Relaxed structures: P21/c SrNb2O6(010) on R3m BaTiO3(11-20)

1 cell of SrNb2O6(010) on 4 of BaTiO3(11-20), with [100] along [1-10-1]; the film is strained by +4.1% and +2.9% in the plane and −3.0% along its normal. The learned potential PET-MAD placed the film on the substrate, for up to three pairs of terminations. DFT then relaxed up to 6 Å on each side of the interface, with the rest of the substrate held and the rest of the film rigid, and the same atoms of each slab alone.

The interface (28 Ba, 28 Nb, 168 O, 14 Sr and 28 Ti atoms), relaxed in r2SCAN+rVV10:
266
Lattice="8.0031 0 0 0.0307 11.3289 0 0 0 51.84" pbc="T T F"
O 1.975 4.232 6.715
O 5.977 4.232 6.715
O 1.99 9.896 6.715
O 5.992 9.896 6.715
Ba 3.998 5.642 7.747
Ba 7.999 5.642 7.747
Ba 4.013 11.307 7.747
Ba 8.014 11.307 7.747
O 3.96 2.667 7.89
O 7.962 2.667 7.89
O 3.976 8.331 7.89
O 7.977 8.331 7.89
Ti 2.004 3.031 7.97
Ti 6.006 3.031 7.97
Ti 2.02 8.695 7.97
Ti 6.021 8.695 7.97
O 1.957 1.244 9.23
O 5.959 1.244 9.23
O 1.973 6.909 9.23
O 5.974 6.909 9.23
O 1.97 4.158 9.381
O 5.972 4.158 9.381
O 1.986 9.822 9.381
O 5.987 9.822 9.381
Ti 2.058 0.079 10.688
Ti 6.06 0.079 10.688
Ba 4.006 2.823 10.745
Ba 8.008 2.823 10.745
O 3.941 5.612 10.692
O 7.942 5.612 10.692
Ti 2.073 5.744 10.688
Ti 6.075 5.744 10.688
Ba 4.021 8.488 10.745
Ba 8.023 8.488 10.745
O 3.956 11.277 10.692
O 7.958 11.277 10.692
O 1.961 1.338 12.109
O 5.963 1.338 12.109
O 1.969 4.17 12.145
O 5.971 4.17 12.145
O 1.977 7.002 12.109
O 5.978 7.002 12.109
O 1.984 9.834 12.145
O 5.986 9.834 12.145
O 3.941 2.771 13.54
O 7.943 2.771 13.54
Ti 2.047 2.886 13.54
Ti 6.048 2.886 13.54
Ba 4.014 5.661 13.54
Ba 8.016 5.661 13.54
O 3.957 8.436 13.54
O 7.958 8.436 13.54
Ti 2.062 8.551 13.54
Ti 6.064 8.551 13.54
Ba 4.03 11.325 13.54
Ba 8.031 11.325 13.54
O 1.969 4.17 14.936
O 5.971 4.17 14.936
O 1.984 9.834 14.936
O 5.986 9.834 14.936
O 1.961 1.338 14.971
O 5.963 1.338 14.971
O 1.977 7.002 14.971
O 5.978 7.002 14.971
Ti 2.039 0.054 16.367
Ti 6.041 0.054 16.367
Ba 4.007 2.829 16.367
Ba 8.008 2.829 16.367
O 3.949 5.604 16.367
O 7.95 5.604 16.367
Ti 2.054 5.718 16.367
Ti 6.056 5.718 16.367
Ba 4.022 8.493 16.367
Ba 8.024 8.493 16.367
O 3.964 11.268 16.367
O 7.966 11.268 16.367
O 1.961 1.338 17.763
O 5.963 1.338 17.763
O 1.969 4.17 17.798
O 5.971 4.17 17.798
O 1.977 7.002 17.763
O 5.978 7.002 17.763
O 1.984 9.834 17.798
O 5.986 9.834 17.798
O 3.941 2.771 19.194
O 7.943 2.771 19.194
Ti 2.047 2.886 19.194
Ti 6.048 2.886 19.194
Ba 4.014 5.661 19.194
Ba 8.016 5.661 19.194
O 3.957 8.436 19.194
O 7.958 8.436 19.194
Ti 2.062 8.551 19.194
Ti 6.064 8.551 19.194
Ba 4.03 11.325 19.194
Ba 8.031 11.325 19.194
O 1.952 1.362 20.638
O 5.954 1.363 20.639
O 1.97 4.174 20.605
O 5.968 4.174 20.606
O 1.984 6.977 20.608
O 5.981 6.978 20.61
O 1.987 9.822 20.576
O 5.984 9.822 20.574
O 3.945 5.595 22.048
O 7.94 5.594 22.043
Ti 2.079 5.71 21.996
Ti 6.067 5.712 21.994
Ba 0.029 8.519 21.965
Ba 4.031 8.514 21.956
O 3.946 11.304 22.032
O 7.952 11.291 22.009
Ti 2.037 0.077 22.06
Ti 6.051 0.076 22.061
Ba 4.007 2.816 22.058
Ba 8.006 2.819 22.055
O 1.956 7.043 23.339
O 5.985 7.041 23.345
O 1.953 9.906 23.432
O 5.964 9.909 23.425
O 1.922 1.302 23.472
O 5.983 1.305 23.477
O 1.962 4.176 23.513
O 5.989 4.174 23.522
O 3.945 8.474 24.628
Ti 2.145 8.512 24.708
Ti 6.106 8.511 24.707
O 7.921 8.496 24.684
Ba 0.024 5.742 24.833
O 3.942 2.674 24.89
Ti 2.034 2.917 24.9
Ti 6.025 2.916 24.907
Ba 4.006 11.286 24.894
Ba 8.003 11.306 24.932
O 7.944 2.742 25.016
Ba 4.022 5.647 24.955
O 2.025 7.024 25.965
O 5.937 7.038 25.98
O 2.047 4.023 26.289
O 5.851 4.016 26.297
O 2.107 9.608 26.367
O 5.917 9.633 26.368
O 2.089 1.105 26.604
O 5.856 1.121 26.607
O 8.02 7.878 27.579
Sr 7.955 3.891 27.71
Nb 2.125 7.688 27.746
Nb 6.228 7.717 27.739
O 8.009 10.957 27.69
Sr 3.966 3.023 27.786
Nb 1.867 11.009 27.817
Nb 5.872 11.018 27.833
O 3.978 7.631 28.025
O 4.009 11.024 28.098
O 1.651 6.033 28.559
O 6.359 6.023 28.618
O 1.912 9.215 28.952
O 6.076 9.228 28.968
O 1.771 3.381 29.257
O 6.141 3.372 29.257
O 1.673 0.509 29.627
O 6.292 0.53 29.596
O 3.949 5.048 29.794
O 3.961 2.049 30.319
Nb 5.685 5.228 30.291
Sr 4.002 8.907 30.325
Nb 1.829 5.259 30.37
Nb 2.151 2.075 30.627
Sr 7.998 9.84 30.559
Nb 6.205 2.087 30.696
O 0.016 5.231 30.692
O 7.976 2.192 31.166
O 2.341 6.9 31.206
O 5.577 6.865 31.267
O 2.211 3.89 31.715
O 5.758 3.89 31.717
O 2.232 9.578 31.97
O 5.765 9.579 31.966
O 5.579 1.192 32.402
O 2.322 1.213 32.453
O 7.989 7.869 32.457
Sr 7.975 4.136 33.021
Nb 6.242 7.722 32.987
O 8.025 10.915 33.013
Nb 2.137 7.704 33.051
Sr 3.977 3.155 33.349
Nb 1.843 10.916 33.321
O 3.957 7.704 33.361
Nb 5.742 10.898 33.385
O 1.625 6.078 33.917
O 3.993 10.75 33.913
O 6.374 6.099 33.969
O 1.749 9.042 34.403
O 6.217 9.04 34.406
O 1.733 3.378 34.677
O 6.201 3.376 34.674
O 6.36 0.435 35.11
O 1.609 0.415 35.162
O 3.978 5.086 35.168
O 3.941 2.041 35.72
Nb 5.726 5.234 35.696
Sr 3.992 8.818 35.731
Nb 1.827 5.252 35.76
Nb 2.121 2.04 36.029
Nb 6.227 2.058 36.093
O 8.009 5.254 36.069
Sr 7.991 9.797 36.058
O 7.974 2.204 36.624
O 2.337 6.878 36.626
O 5.594 6.858 36.677
O 2.215 3.914 37.111
O 5.75 3.915 37.114
O 2.232 9.578 37.387
O 5.765 9.579 37.383
O 5.579 1.192 37.819
O 2.322 1.213 37.87
O 7.989 7.869 37.874
Sr 7.975 4.136 38.438
Nb 6.242 7.722 38.404
O 8.025 10.915 38.43
Nb 2.137 7.704 38.469
Nb 1.843 10.916 38.738
Sr 3.977 3.155 38.767
O 3.957 7.704 38.778
Nb 5.742 10.898 38.802
O 1.625 6.078 39.334
O 3.993 10.75 39.33
O 6.374 6.099 39.386
O 1.749 9.042 39.82
O 6.217 9.04 39.823
O 1.785 3.372 40.113
O 6.165 3.384 40.113
O 6.362 0.471 40.531
O 1.619 0.439 40.573
O 3.979 5.111 40.622
Nb 5.755 5.241 41.121
Nb 1.86 5.265 41.172
Sr 3.974 8.676 41.158
O 3.938 2.085 41.374
O 8.016 5.223 41.427
Nb 2.054 2.032 41.493
Nb 6.263 2.067 41.547
Sr 7.953 9.736 41.459
O 0.018 2.309 41.966
O 2.226 6.899 42.045
O 5.706 6.851 42.086
O 2.203 4.001 42.601
O 5.805 3.975 42.597
O 2.203 9.754 42.584
O 5.644 9.808 42.563
O 2.148 1.368 43.394
O 5.839 1.365 43.385
O 7.949 7.903 43.375
Sr 8.002 4.582 43.804
Sr 4.003 2.888 43.868
O 3.996 7.76 43.907
O 8.009 10.964 43.898
Nb 2.122 7.645 43.967
Nb 6.151 7.642 43.952
Nb 1.871 10.786 44.026
Nb 5.731 10.794 44.063
O 3.973 11.125 44.609
O 1.737 6.119 44.792
O 6.346 6.119 44.837
O 1.877 9.22 45.138
O 6.117 9.236 45.117

The strained slab of P21/c SrNb2O6(010) alone (28 Nb, 84 O and 14 Sr atoms), relaxed in r2SCAN+rVV10:
126
Lattice="8.0031 0 0 0.0307 11.3289 0 0 0 32" pbc="T T F"
O 2.088 9.423 6.747
O 5.852 9.411 6.766
O 2.208 1.194 7.118
O 5.597 1.194 7.065
O 8.003 7.52 7.276
Nb 6.246 7.859 7.809
Nb 2.105 7.861 7.851
Nb 1.848 10.992 7.933
Nb 5.822 10.999 7.948
Sr 7.947 4.403 8.011
O 3.972 7.665 7.961
O 7.98 10.874 7.984
Sr 3.947 2.758 8.091
O 1.784 5.959 8.52
O 6.128 5.961 8.53
O 4.028 10.731 8.523
O 1.749 3.322 9.294
O 6.145 3.338 9.292
O 6.328 8.849 9.305
O 1.795 8.903 9.29
O 6.24 0.454 9.81
O 1.704 0.409 9.852
O 3.927 5.001 9.916
Nb 5.683 5.245 10.341
Nb 1.887 5.279 10.402
Sr 4.029 8.931 10.434
O 3.931 2.064 10.453
O 8.007 5.225 10.539
Nb 2.085 2.044 10.723
Sr 8.007 9.95 10.737
Nb 6.195 2.067 10.776
O 7.97 2.187 11.269
O 2.328 6.874 11.32
O 5.586 6.839 11.365
O 2.156 3.923 11.775
O 5.78 3.913 11.771
O 2.229 9.596 12.075
O 5.762 9.598 12.071
O 5.576 1.21 12.508
O 2.319 1.231 12.559
O 7.987 7.887 12.563
Sr 7.972 4.154 13.127
Nb 6.239 7.74 13.092
O 8.022 10.933 13.118
Nb 2.134 7.722 13.157
Nb 1.84 10.934 13.427
Sr 3.974 3.173 13.455
O 3.954 7.722 13.467
Nb 5.739 10.916 13.49
O 1.622 6.096 14.023
O 3.99 10.768 14.019
O 6.371 6.117 14.075
O 1.746 9.06 14.509
O 6.214 9.058 14.511
O 1.73 3.396 14.783
O 6.199 3.394 14.779
O 6.357 0.453 15.215
O 1.607 0.433 15.268
O 3.975 5.104 15.274
O 3.938 2.059 15.826
Nb 5.724 5.252 15.801
Sr 3.99 8.836 15.836
Nb 1.824 5.27 15.865
Nb 2.119 2.058 16.134
Nb 6.224 2.076 16.199
O 8.006 5.272 16.174
Sr 7.988 9.815 16.164
O 7.971 2.222 16.73
O 2.334 6.896 16.732
O 5.591 6.876 16.783
O 2.213 3.932 17.216
O 5.747 3.933 17.22
O 2.229 9.596 17.492
O 5.762 9.598 17.488
O 5.576 1.21 17.924
O 2.319 1.231 17.976
O 7.987 7.887 17.98
Sr 7.972 4.154 18.544
Nb 6.239 7.74 18.509
O 8.022 10.933 18.535
Nb 2.134 7.722 18.574
Nb 1.84 10.934 18.843
Sr 3.974 3.173 18.872
O 3.954 7.722 18.884
Nb 5.739 10.916 18.907
O 1.622 6.096 19.44
O 3.99 10.768 19.436
O 6.371 6.117 19.492
O 1.746 9.06 19.926
O 6.214 9.058 19.928
O 1.783 3.39 20.218
O 6.162 3.402 20.218
O 6.359 0.489 20.637
O 1.616 0.457 20.679
O 3.976 5.128 20.727
Nb 5.752 5.259 21.227
Nb 1.857 5.283 21.277
Sr 3.972 8.694 21.264
O 3.935 2.103 21.48
O 8.014 5.242 21.533
Nb 2.052 2.05 21.598
Sr 7.951 9.754 21.565
Nb 6.26 2.085 21.653
O 0.015 2.327 22.071
O 2.224 6.917 22.15
O 5.703 6.869 22.192
O 2.2 4.019 22.706
O 5.802 3.993 22.703
O 2.2 9.772 22.69
O 5.642 9.826 22.669
O 2.145 1.386 23.5
O 5.836 1.383 23.491
O 7.947 7.921 23.481
Sr 8 4.601 23.909
Sr 4 2.906 23.974
O 3.993 7.778 24.012
O 8.006 10.982 24.003
Nb 2.12 7.663 24.072
Nb 6.148 7.66 24.058
Nb 1.868 10.804 24.132
Nb 5.729 10.812 24.169
O 3.971 11.143 24.714
O 1.734 6.136 24.898
O 6.343 6.136 24.942
O 1.875 9.239 25.244
O 6.114 9.254 25.222
